Relaxed structures: Pm-3m CoGa(111) on Fm-3m Cu(110)

5 cells of CoGa(111) on 8 of Cu(110), with [1-21] along [001]; the film is strained by +2.8% and +0.7% in the plane and −0.8% along its normal. The learned potential PET-MAD placed the film on the substrate, for up to three pairs of terminations. DFT then relaxed up to 6 Å on each side of the interface, with the rest of the substrate held and the rest of the film rigid, and the same atoms of each slab alone.

The interface (40 Co, 80 Cu and 40 Ga atoms), relaxed in r2SCAN+rVV10:
160
Lattice="0 7.1388 0 -10.0957 -3.5694 0 0 0 38.4" pbc="T T F"
Cu -8.83 -1.787 7.025
Cu -6.306 -1.787 7.025
Cu -8.83 1.783 7.025
Cu -6.306 1.783 7.025
Cu -3.782 1.783 7.025
Cu -1.258 1.783 7.025
Cu -3.782 5.352 7.025
Cu -1.258 5.352 7.025
Cu -10.092 -0.002 8.16
Cu -7.568 -0.002 8.16
Cu -5.044 -0.002 8.16
Cu -2.52 -0.002 8.16
Cu -10.092 3.568 8.16
Cu -7.568 3.568 8.16
Cu -5.044 3.568 8.16
Cu -2.52 3.568 8.16
Cu -8.829 -1.784 9.457
Cu -6.305 -1.785 9.457
Cu -8.829 1.785 9.457
Cu -6.305 1.785 9.457
Cu -3.781 1.785 9.457
Cu -1.257 1.785 9.457
Cu -3.781 5.354 9.457
Cu -1.257 5.354 9.457
Cu -10.094 -3.569 10.692
Cu -10.094 0 10.692
Cu -7.57 0 10.692
Cu -5.046 0 10.692
Cu -2.523 0 10.692
Cu -7.57 3.569 10.692
Cu -5.046 3.569 10.692
Cu -2.523 3.569 10.692
Cu -8.834 -1.785 11.931
Cu -6.31 -1.785 11.931
Cu -8.834 1.785 11.931
Cu -6.31 1.785 11.931
Cu -3.786 1.785 11.931
Cu -1.262 1.785 11.931
Cu -3.786 5.354 11.931
Cu -1.262 5.354 11.931
Cu -7.574 -0.007 13.198
Cu -5.045 0.005 13.171
Cu -2.53 -0.002 13.2
Cu -10.093 3.566 13.201
Cu -7.575 3.576 13.171
Cu -5.049 3.564 13.198
Cu -2.518 3.57 13.187
Cu -0.008 3.571 13.187
Cu -6.307 -1.788 14.432
Cu -8.837 1.771 14.427
Cu -6.315 1.782 14.429
Cu -1.264 1.762 14.43
Cu -3.786 5.339 14.426
Cu -8.838 -1.774 14.461
Cu -3.785 1.796 14.465
Cu -1.264 5.375 14.48
Cu -5.038 -0.021 15.625
Cu -7.584 3.549 15.624
Cu -10.073 -3.555 15.728
Cu -7.564 0.005 15.729
Cu -2.55 0.013 15.725
Cu -5.06 3.576 15.732
Cu -2.503 3.558 15.671
Cu -0.025 3.557 15.666
Cu -6.384 -1.819 16.942
Cu -8.9 1.719 16.914
Cu -6.24 1.746 16.934
Cu -1.266 1.742 16.926
Cu -3.724 5.292 16.914
Cu -8.778 -1.723 17.052
Cu -3.844 1.849 17.06
Cu -1.261 5.471 17.102
Cu -5.008 -0.197 17.992
Cu -7.608 3.363 17.989
Cu -2.446 3.547 18.099
Cu -0.084 3.537 18.089
Cu -2.619 0.12 18.244
Cu -10 -3.438 18.256
Cu -7.502 0.233 18.378
Cu -5.127 3.8 18.374
Co -7.239 -1.958 19.427
Co -5.424 1.616 19.428
Co -9.247 1.691 19.448
Co -1.276 1.755 19.462
Co -3.403 5.268 19.451
Ga -9.253 -0.789 20.101
Ga -3.4 2.779 20.097
Ga -1.275 6.337 20.052
Ga -5.361 -0.735 20.219
Ga -7.3 2.835 20.224
Co -9.371 -3.121 20.931
Co -3.286 0.448 20.924
Co -1.281 4.009 20.873
Co -7.345 0.459 21.004
Co -5.311 4.029 21.001
Ga -7.346 -1.931 21.787
Ga -9.374 1.636 21.778
Ga -5.31 1.638 21.786
Ga -1.282 1.642 21.777
Ga -3.283 5.205 21.779
Co -9.361 -0.739 22.591
Co -5.315 -0.738 22.631
Co -7.341 2.832 22.633
Co -3.297 2.831 22.59
Co -1.281 6.404 22.575
Ga -1.281 4.027 23.342
Ga -9.365 -3.111 23.364
Ga -7.343 0.456 23.393
Ga -3.293 0.459 23.361
Ga -5.314 4.026 23.392
Co -7.343 -1.921 24.213
Co -5.314 1.648 24.213
Co -9.367 1.651 24.206
Co -1.282 1.654 24.203
Co -3.291 5.221 24.206
Ga -9.358 -0.723 25.014
Ga -5.32 -0.723 25.014
Ga -7.339 2.846 25.014
Ga -3.3 2.846 25.014
Ga -1.281 6.416 25.014
Co -9.358 -3.103 25.827
Co -7.339 0.467 25.827
Co -3.3 0.467 25.827
Co -5.32 4.036 25.827
Co -1.281 4.036 25.827
Ga -7.339 -1.908 26.62
Ga -9.358 1.661 26.62
Ga -5.32 1.661 26.62
Ga -1.282 1.661 26.62
Ga -3.301 5.231 26.62
Co -9.359 -0.715 27.432
Co -5.321 -0.715 27.432
Co -7.34 2.854 27.432
Co -3.301 2.854 27.432
Co -1.282 6.424 27.432
Ga -9.359 -3.092 28.249
Ga -7.34 0.477 28.249
Ga -3.301 0.477 28.249
Ga -5.321 4.047 28.249
Ga -1.282 4.047 28.249
Co -7.34 -1.895 29
Co -9.36 1.675 29
Co -5.321 1.675 29
Co -1.283 1.675 29
Co -3.302 5.244 29
Ga -9.358 -0.707 29.971
Ga -5.32 -0.707 29.971
Ga -7.339 2.862 29.971
Ga -3.301 2.862 29.971
Ga -1.282 6.432 29.971
Co -9.358 -3.081 30.602
Co -7.339 0.488 30.602
Co -3.301 0.488 30.602
Co -5.32 4.058 30.602
Co -1.281 4.058 30.602
Ga -7.337 -1.888 31.447
Ga -9.356 1.682 31.447
Ga -5.317 1.682 31.447
Ga -1.279 1.682 31.447
Ga -3.298 5.251 31.447

The strained slab of Pm-3m CoGa(111) alone (40 Co and 40 Ga atoms), relaxed in r2SCAN+rVV10:
80
Lattice="0 7.1388 0 -10.0957 -3.5694 0 0 0 25.6" pbc="T T F"
Co -7.338 -1.973 6.834
Co -9.357 1.596 6.833
Co -5.319 1.596 6.834
Co -1.28 1.596 6.833
Co -3.3 5.166 6.834
Ga -9.356 -0.764 7.29
Ga -5.318 -0.764 7.29
Ga -7.337 2.806 7.29
Ga -3.299 2.806 7.29
Ga -1.279 6.375 7.29
Co -9.358 -3.138 8.221
Co -7.338 0.431 8.221
Co -3.3 0.431 8.221
Co -5.319 4 8.221
Co -1.281 4.001 8.221
Ga -7.338 -1.938 9.087
Ga -9.357 1.631 9.087
Ga -5.319 1.631 9.087
Ga -1.281 1.631 9.087
Ga -3.3 5.2 9.087
Co -9.358 -0.747 9.882
Co -5.32 -0.747 9.882
Co -7.339 2.822 9.882
Co -3.301 2.822 9.882
Co -1.282 6.391 9.882
Ga -9.357 -3.12 10.641
Ga -7.338 0.449 10.641
Ga -3.3 0.449 10.641
Ga -5.319 4.019 10.641
Ga -1.281 4.019 10.641
Co -7.338 -1.928 11.502
Co -9.358 1.642 11.502
Co -5.319 1.642 11.502
Co -1.281 1.642 11.502
Co -3.3 5.211 11.502
Ga -9.357 -0.731 12.293
Ga -5.319 -0.731 12.293
Ga -7.338 2.839 12.293
Ga -3.3 2.839 12.293
Ga -1.281 6.408 12.293
Co -9.357 -3.11 13.105
Co -7.338 0.459 13.105
Co -3.3 0.459 13.105
Co -5.319 4.029 13.105
Co -1.281 4.029 13.105
Ga -7.339 -1.915 13.898
Ga -9.358 1.654 13.898
Ga -5.319 1.654 13.898
Ga -1.281 1.654 13.898
Ga -3.3 5.223 13.898
Co -9.358 -0.722 14.71
Co -5.32 -0.722 14.71
Co -7.339 2.847 14.71
Co -3.301 2.847 14.71
Co -1.282 6.417 14.71
Ga -9.358 -3.1 15.527
Ga -7.339 0.47 15.527
Ga -3.301 0.47 15.527
Ga -5.32 4.039 15.527
Ga -1.282 4.039 15.527
Co -7.34 -1.902 16.278
Co -9.359 1.667 16.278
Co -5.321 1.667 16.278
Co -1.283 1.667 16.278
Co -3.302 5.237 16.278
Ga -9.358 -0.714 17.25
Ga -5.32 -0.714 17.25
Ga -7.339 2.855 17.25
Ga -3.3 2.855 17.25
Ga -1.281 6.424 17.25
Co -9.357 -3.088 17.881
Co -7.338 0.481 17.881
Co -3.3 0.481 17.881
Co -5.319 4.05 17.881
Co -1.281 4.05 17.881
Ga -7.336 -1.895 18.725
Ga -9.355 1.674 18.725
Ga -5.317 1.674 18.725
Ga -1.279 1.674 18.725
Ga -3.298 5.244 18.725

The interface (40 Co, 80 Cu and 40 Ga atoms), relaxed in r2SCAN+rVV10:
160
Lattice="0 7.1388 0 -10.0957 -3.5694 0 0 0 38.4" pbc="T T F"
Cu -8.83 -1.787 7.049
Cu -6.306 -1.787 7.049
Cu -8.83 1.783 7.049
Cu -6.306 1.783 7.049
Cu -3.782 1.783 7.049
Cu -1.258 1.783 7.049
Cu -3.782 5.352 7.049
Cu -1.258 5.352 7.049
Cu -10.092 -0.002 8.184
Cu -7.568 -0.002 8.184
Cu -5.044 -0.002 8.184
Cu -2.52 -0.002 8.184
Cu -10.092 3.568 8.184
Cu -7.568 3.568 8.184
Cu -5.044 3.568 8.184
Cu -2.52 3.568 8.184
Cu -8.829 -1.784 9.482
Cu -6.305 -1.785 9.482
Cu -8.829 1.785 9.482
Cu -6.305 1.785 9.482
Cu -3.781 1.785 9.482
Cu -1.257 1.785 9.482
Cu -3.781 5.354 9.482
Cu -1.257 5.354 9.482
Cu -10.094 -3.569 10.717
Cu -10.094 0 10.717
Cu -7.57 0 10.717
Cu -5.046 0 10.717
Cu -2.523 0 10.717
Cu -7.57 3.569 10.717
Cu -5.046 3.569 10.717
Cu -2.523 3.569 10.717
Cu -8.834 -1.785 11.955
Cu -6.31 -1.785 11.955
Cu -8.834 1.785 11.955
Cu -6.31 1.785 11.955
Cu -3.786 1.785 11.955
Cu -1.262 1.785 11.955
Cu -3.786 5.354 11.955
Cu -1.262 5.354 11.955
Cu -10.092 -0.004 13.208
Cu -7.575 -0.003 13.209
Cu -5.046 -0.005 13.226
Cu -2.523 0 13.21
Cu -0.007 -0.003 13.213
Cu -7.567 3.567 13.215
Cu -5.049 3.569 13.211
Cu -2.528 3.565 13.224
Cu -8.835 -1.805 14.44
Cu -1.262 5.336 14.448
Cu -6.305 -1.779 14.483
Cu -8.835 1.8 14.476
Cu -6.311 1.768 14.452
Cu -3.785 1.776 14.471
Cu -1.268 1.793 14.482
Cu -3.789 5.348 14.472
Cu -10.086 -0.012 15.69
Cu -7.585 -0.016 15.688
Cu -2.517 -0.03 15.686
Cu -0.016 0.008 15.719
Cu -5.056 3.538 15.687
Cu -7.558 3.577 15.727
Cu -5.042 0.003 15.772
Cu -2.535 3.574 15.766
Cu -8.839 -1.791 16.922
Cu -6.359 1.74 16.938
Cu -1.22 5.318 16.933
Cu -6.273 -1.786 17.026
Cu -3.727 1.749 16.979
Cu -8.834 1.786 17.002
Cu -1.301 1.786 17.024
Cu -3.849 5.32 16.986
Cu -2.503 -0.182 18.113
Cu -7.574 -0.072 18.148
Cu -5.076 3.374 18.112
Cu -10.076 -3.527 18.207
Cu -0.007 3.516 18.154
Cu -7.599 3.631 18.224
Cu -5.027 0.239 18.437
Cu -2.546 3.779 18.396
Ga -8.87 -1.748 19.508
Ga -2.88 1.713 19.515
Ga -6.785 1.791 19.525
Ga -4.792 5.274 19.512
Ga -0.871 5.37 19.521
Co -6.802 -0.584 20.419
Co -8.877 2.988 20.389
Co -0.858 2.988 20.41
Co -2.878 -0.584 20.472
Co -4.798 2.981 20.482
Ga -8.88 0.623 21.001
Ga -0.808 0.624 21.028
Ga -6.857 4.192 21.038
Ga -4.847 0.629 21.125
Ga -2.818 4.199 21.11
Co -8.881 -1.719 21.945
Co -6.875 1.839 21.967
Co -2.811 1.822 21.983
Co -4.849 5.387 21.984
Co -0.792 5.413 21.961
Ga -6.867 -0.542 22.771
Ga -2.82 -0.547 22.8
Ga -8.88 3.035 22.754
Ga -4.844 3.022 22.805
Ga -0.797 3.029 22.767
Co -4.847 0.649 23.599
Co -8.882 0.654 23.569
Co -0.794 0.653 23.575
Co -6.871 4.222 23.578
Co -2.815 4.22 23.595
Ga -8.881 -1.723 24.371
Ga -6.869 1.844 24.378
Ga -2.817 1.841 24.382
Ga -4.846 5.41 24.383
Ga -0.796 5.414 24.376
Co -6.861 -0.532 25.204
Co -2.822 -0.532 25.204
Co -8.88 3.038 25.204
Co -4.841 3.038 25.204
Co -0.803 3.038 25.204
Ga -8.88 0.658 26.017
Ga -4.841 0.658 26.017
Ga -0.803 0.658 26.017
Ga -6.861 4.227 26.017
Ga -2.822 4.227 26.017
Co -8.88 -1.716 26.795
Co -6.861 1.853 26.795
Co -2.823 1.853 26.795
Co -4.842 5.423 26.795
Co -0.803 5.423 26.795
Ga -6.862 -0.524 27.656
Ga -2.823 -0.524 27.656
Ga -8.881 3.045 27.656
Ga -4.842 3.045 27.656
Ga -0.804 3.045 27.656
Co -8.881 0.67 28.41
Co -4.842 0.67 28.41
Co -0.804 0.67 28.41
Co -6.861 4.239 28.41
Co -2.823 4.239 28.41
Ga -8.881 -1.708 29.192
Ga -4.843 -1.708 29.192
Ga -6.862 1.861 29.192
Ga -2.824 1.861 29.192
Ga -0.804 5.431 29.192
Co -6.862 -0.511 30.073
Co -2.824 -0.51 30.073
Co -8.882 3.059 30.073
Co -4.843 3.059 30.073
Co -0.805 3.059 30.073
Ga -8.882 0.685 30.997
Ga -4.844 0.685 30.997
Ga -0.806 0.685 30.997
Ga -6.863 4.254 30.997
Ga -2.825 4.254 30.997
Co -8.884 -1.675 31.428
Co -4.846 -1.675 31.428
Co -6.865 1.894 31.428
Co -2.826 1.894 31.428
Co -0.807 5.464 31.428

The strained slab of Pm-3m CoGa(111) alone (40 Co and 40 Ga atoms), relaxed in r2SCAN+rVV10:
80
Lattice="0 7.1388 0 -10.0957 -3.5694 0 0 0 25.6" pbc="T T F"
Ga -8.882 -1.757 6.822
Ga -6.862 1.812 6.822
Ga -2.824 1.812 6.822
Ga -4.843 5.381 6.822
Ga -0.805 5.381 6.822
Co -6.863 -0.57 7.732
Co -2.825 -0.57 7.732
Co -8.882 3 7.732
Co -4.844 3 7.732
Co -0.805 3 7.732
Ga -8.882 0.63 8.288
Ga -4.843 0.63 8.288
Ga -0.805 0.63 8.288
Ga -6.863 4.199 8.288
Ga -2.824 4.199 8.288
Co -8.882 -1.759 9.305
Co -6.863 1.81 9.305
Co -2.825 1.81 9.305
Co -4.844 5.38 9.305
Co -0.805 5.38 9.305
Ga -6.863 -0.558 10.069
Ga -2.824 -0.558 10.069
Ga -8.882 3.011 10.069
Ga -4.843 3.011 10.069
Ga -0.805 3.011 10.069
Co -8.882 0.634 10.881
Co -4.844 0.634 10.881
Co -0.805 0.634 10.881
Co -6.863 4.203 10.881
Co -2.825 4.204 10.881
Ga -8.882 -1.74 11.684
Ga -6.863 1.83 11.684
Ga -2.825 1.83 11.684
Ga -4.844 5.399 11.684
Ga -0.805 5.399 11.684
Co -6.863 -0.544 12.502
Co -2.824 -0.544 12.502
Co -8.882 3.026 12.502
Co -4.844 3.026 12.502
Co -0.805 3.026 12.502
Ga -8.882 0.646 13.315
Ga -4.844 0.646 13.315
Ga -0.805 0.646 13.315
Ga -6.863 4.215 13.315
Ga -2.824 4.215 13.315
Co -8.882 -1.728 14.093
Co -6.863 1.841 14.093
Co -2.825 1.841 14.093
Co -4.844 5.411 14.093
Co -0.806 5.411 14.093
Ga -6.864 -0.536 14.954
Ga -2.825 -0.536 14.954
Ga -8.883 3.033 14.954
Ga -4.845 3.033 14.954
Ga -0.806 3.033 14.954
Co -8.883 0.658 15.707
Co -4.845 0.658 15.707
Co -0.806 0.658 15.707
Co -6.864 4.227 15.707
Co -2.825 4.227 15.707
Ga -8.883 -1.72 16.49
Ga -6.864 1.849 16.49
Ga -2.826 1.849 16.49
Ga -4.845 5.419 16.49
Ga -0.807 5.419 16.49
Co -6.865 -0.522 17.371
Co -2.826 -0.522 17.371
Co -8.884 3.047 17.371
Co -4.845 3.047 17.371
Co -0.807 3.047 17.371
Ga -8.884 0.673 18.294
Ga -4.846 0.673 18.294
Ga -0.808 0.673 18.294
Ga -6.865 4.242 18.294
Ga -2.827 4.242 18.294
Co -8.886 -1.687 18.726
Co -4.848 -1.687 18.726
Co -6.867 1.882 18.726
Co -2.829 1.882 18.726
Co -0.809 5.452 18.726
